Relaxed surfaces of ZrMgAs2 (I41/amd)

Miller indices refer to the conventional cell with roughly a = 5.5 Å, c = 11.0 Å. A slab's termination, or an adsorbate's site, needn't be the most stable one. Unless it was free, the lattice is the bulk crystal's, which may come from another functional.

A (100) slab (16 As, 8 Mg and 8 Zr atoms), relaxed in r2SCAN:
32
Lattice="5.4797 0 0 0 11.0901 0 0 0 23.2195" pbc="T T F"
As 2.74 0.061 7.292
As 0 2.712 7.292
As 2.74 5.467 7.399
As 0 8.396 7.399
Mg 0 5.542 7.645
Mg 2.74 8.32 7.645
Zr 0 0.018 7.723
Zr 2.74 2.754 7.723
Mg 2.74 0.001 10.073
Mg 0 2.771 10.073
Zr 2.74 5.602 10.085
Zr 0 8.26 10.085
As 2.74 2.843 10.292
As 0 5.577 10.341
As 2.74 8.286 10.341
As 0 11.02 10.292
As 2.74 0.032 12.878
As 0 2.741 12.878
As 2.74 5.474 12.928
As 0 8.388 12.928
Zr 0 0.057 13.134
Zr 2.74 2.715 13.134
Mg 0 5.546 13.146
Mg 2.74 8.316 13.146
Zr 2.74 5.563 15.497
Zr 0 8.299 15.497
Mg 0 2.775 15.575
Mg 2.74 11.087 15.575
As 2.74 2.851 15.82
As 0 11.012 15.82
As 0 5.606 15.927
As 2.74 8.257 15.927

A (001) slab (12 As, 6 Mg and 6 Zr atoms), relaxed in r2SCAN:
24
Lattice="5.4797 0 0 0 5.4797 0 0 0 28.9406" pbc="T T F"
As 0 2.74 7.253
As 2.74 0 7.546
Mg 0 0 7.686
Zr 2.74 2.74 7.703
Mg 0 2.74 10.053
Zr 2.74 0 10.315
As 2.74 2.74 10.294
As 0 0 10.39
As 2.74 0 13.038
Zr 0 0 13.113
As 0 2.74 13.09
Mg 2.74 2.74 13.125
Mg 2.74 0 15.816
Zr 0 2.74 15.827
As 0 0 15.851
As 2.74 2.74 15.903
As 2.74 0 18.646
As 0 2.74 18.551
Zr 2.74 2.74 18.626
Mg 0 0 18.888
Zr 2.74 0 21.238
Mg 0 2.74 21.255
As 2.74 2.74 21.395
As 0 0 21.687
